Relaxed surfaces of SrPt2Ge2 (I4/mmm)

Miller indices refer to the conventional cell with roughly a = 4.5 Å, c = 10.1 Å. A slab's termination, or an adsorbate's site, needn't be the most stable one. Unless it was free, the lattice is the bulk crystal's, which may come from another functional.

A (103) slab (12 Ge, 12 Pt and 6 Sr atoms), relaxed in r2SCAN with the first 10 atoms held:
30
Lattice="4.4232 0 0 -2.2116 8.3879 0 0 0 30.2841" pbc="T T F"
Pt 0 2.96 13.112
Ge 0 0.471 13.509
Sr 0 6.28 13.789
Ge 2.212 3.7 14.069
Pt 2.212 1.211 14.466
Pt 2.212 7.849 15.819
Ge 2.212 5.36 16.215
Sr 0 2.781 16.495
Ge 2.212 0.201 16.775
Pt 0 6.1 17.172
Ge -0.024 7.532 8.022
Pt 2.131 1.59 8.142
Sr 2.224 4.949 8.316
Ge -0.071 2.481 8.504
Pt 2.19 8.306 8.996
Pt 0.264 6.501 10.23
Ge -0.198 4.038 10.75
Sr 2.202 1.38 11.132
Ge 2.43 7.064 11.25
Pt 1.971 4.625 11.8
Pt 2.452 4.436 18.484
Ge 1.993 1.996 19.034
Sr 2.221 7.68 19.153
Ge 0.198 5.023 19.534
Pt -0.264 2.559 20.054
Pt 2.233 0.754 21.288
Ge 0.071 6.579 21.78
Sr 2.199 4.111 21.968
Pt 2.292 7.47 22.142
Ge 0.024 1.528 22.262

A (105) slab (24 Ge, 24 Pt and 12 Sr atoms), relaxed in r2SCAN with the first 22 atoms held:
60
Lattice="8.8464 0 0 -2.2116 12.1908 0 0 0 26.572" pbc="T T F"
Sr 2.212 4.166 11.424
Sr 6.635 4.166 11.424
Ge 0 6.744 11.724
Ge 4.423 6.744 11.724
Pt 0 9.259 11.89
Pt 4.423 9.259 11.89
Pt 2.212 7.253 12.821
Pt 6.635 7.253 12.821
Ge 2.212 9.768 12.986
Ge 6.635 9.768 12.986
Sr 2.212 0.154 13.286
Sr 6.635 0.154 13.286
Ge 0 2.731 13.586
Ge 4.423 2.731 13.586
Pt 0 5.247 13.752
Pt 4.423 5.247 13.752
Pt 2.212 3.24 14.683
Pt 6.635 3.24 14.683
Ge 2.212 5.756 14.848
Ge 6.635 5.756 14.848
Sr 0 8.333 15.148
Sr 4.423 8.333 15.148
Sr 8.783 0.24 7.843
Ge 6.508 2.702 7.933
Ge 2.129 2.755 7.872
Pt 2.162 5.081 8.572
Pt 6.59 5.05 8.581
Pt -0.096 3.253 9.038
Pt 4.309 3.189 9.053
Ge 4.38 5.815 9.135
Ge -0.05 5.86 9.15
Sr 2.225 8.289 9.609
Sr 6.652 8.26 9.664
Pt 6.343 1.196 9.834
Ge 0.306 11.002 9.813
Pt 1.933 1.352 9.859
Ge 4.707 10.88 9.853
Ge 4.167 1.41 10.929
Ge 8.576 1.466 10.961
Pt -1.839 11.217 11.023
Pt 2.536 11.17 11.01
Pt 8.474 1.282 15.549
Pt 4.099 1.329 15.562
Ge -1.941 11.033 15.611
Ge 2.468 11.09 15.643
Ge 1.927 1.619 16.719
Pt 4.701 11.148 16.713
Pt 0.291 11.303 16.738
Ge 6.329 1.497 16.759
Sr -0.017 4.239 16.908
Sr 4.41 4.211 16.963
Ge 6.685 6.639 17.422
Ge 2.255 6.684 17.437
Pt 6.73 9.247 17.534
Pt 2.326 9.31 17.519
Pt 0.044 7.449 17.991
Pt 4.472 7.418 18
Ge 0.127 9.798 18.639
Sr 0.063 0.069 18.729
Ge 4.505 9.744 18.7

A (001) slab (6 Ge, 6 Pt and 3 Sr atoms), relaxed in r2SCAN with the first 5 atoms held:
15
Lattice="4.4232 0 0 0 4.4232 0 0 0 29.4389" pbc="T T F"
Ge 2.212 2.212 12.832
Pt 2.212 0 14.041
Pt 0 2.212 14.041
Ge 0 0 15.25
Sr 2.212 2.212 16.607
Ge 0 0 7.803
Pt 2.212 0 8.961
Pt 0 2.212 8.961
Ge 2.212 2.212 10.096
Sr 0 0 11.499
Ge 0 0 17.942
Pt 2.212 0 19.178
Pt 0 2.212 19.178
Ge 2.212 2.212 20.469
Sr 0 0 21.53

A (102) slab (28 Ge, 28 Pt and 14 Sr atoms), relaxed in r2SCAN with the first 24 atoms held:
70
Lattice="8.8464 0 0 0 13.55 0 0 0 27.1266" pbc="T T F"
Ge 0 13.522 11.84
Ge 4.423 13.522 11.84
Ge 2.212 10.246 11.936
Ge 6.635 10.246 11.936
Pt 0 4.387 12.726
Pt 4.423 4.387 12.726
Sr 0 7.774 12.726
Sr 4.423 7.774 12.726
Pt 0 11.162 12.726
Pt 4.423 11.162 12.726
Ge 2.212 5.303 13.515
Ge 6.635 5.303 13.515
Ge 0 2.027 13.611
Ge 4.423 2.027 13.611
Pt 2.212 2.943 14.401
Pt 6.635 2.943 14.401
Pt 2.212 9.718 14.401
Pt 6.635 9.718 14.401
Sr 2.212 13.106 14.401
Sr 6.635 13.106 14.401
Ge 0 10.634 15.19
Ge 4.423 10.634 15.19
Ge 2.212 7.358 15.287
Ge 6.635 7.358 15.287
Sr 2.212 5.422 7.956
Pt 2.212 1.997 8.145
Pt 6.636 1.881 8.177
Ge 4.46 2.89 8.35
Ge 8.811 2.888 8.36
Ge 2.211 13.104 8.548
Ge 6.636 13.035 8.583
Pt 0.015 0.472 9.362
Pt 4.409 0.474 9.357
Sr 4.431 10.634 9.408
Sr 8.839 10.632 9.408
Pt 0.03 7.199 9.722
Pt 4.392 7.201 9.728
Ge 6.635 8.169 9.91
Ge 2.21 8.247 9.966
Ge 4.476 4.781 10.268
Ge 8.794 4.78 10.267
Pt 2.211 5.801 11.029
Pt 6.635 5.864 10.99
Pt 2.214 12.632 11.004
Pt 6.632 12.624 11.043
Sr 2.214 2.439 11.101
Sr 6.633 2.43 11.101
Sr 0.002 4.9 16.026
Sr 4.421 4.891 16.026
Pt -0.001 1.466 16.136
Pt 4.424 1.529 16.097
Pt 4.421 8.248 16.122
Pt 0.003 8.257 16.083
Ge 2.159 2.549 16.858
Ge 6.688 2.55 16.859
Ge 4.424 12.633 17.161
Ge 0 12.711 17.217
Pt 2.243 0.129 17.399
Pt 6.605 0.131 17.404
Sr 2.204 10.246 17.718
Sr 6.642 10.248 17.718
Pt 2.226 6.856 17.77
Pt 6.62 6.858 17.764
Ge -0.001 7.845 18.543
Ge 4.424 7.776 18.579
Ge 2.174 4.44 18.776
Ge 6.67 4.442 18.767
Pt 4.423 5.333 18.981
Pt -0.001 5.449 18.95
Sr 4.423 1.908 19.17
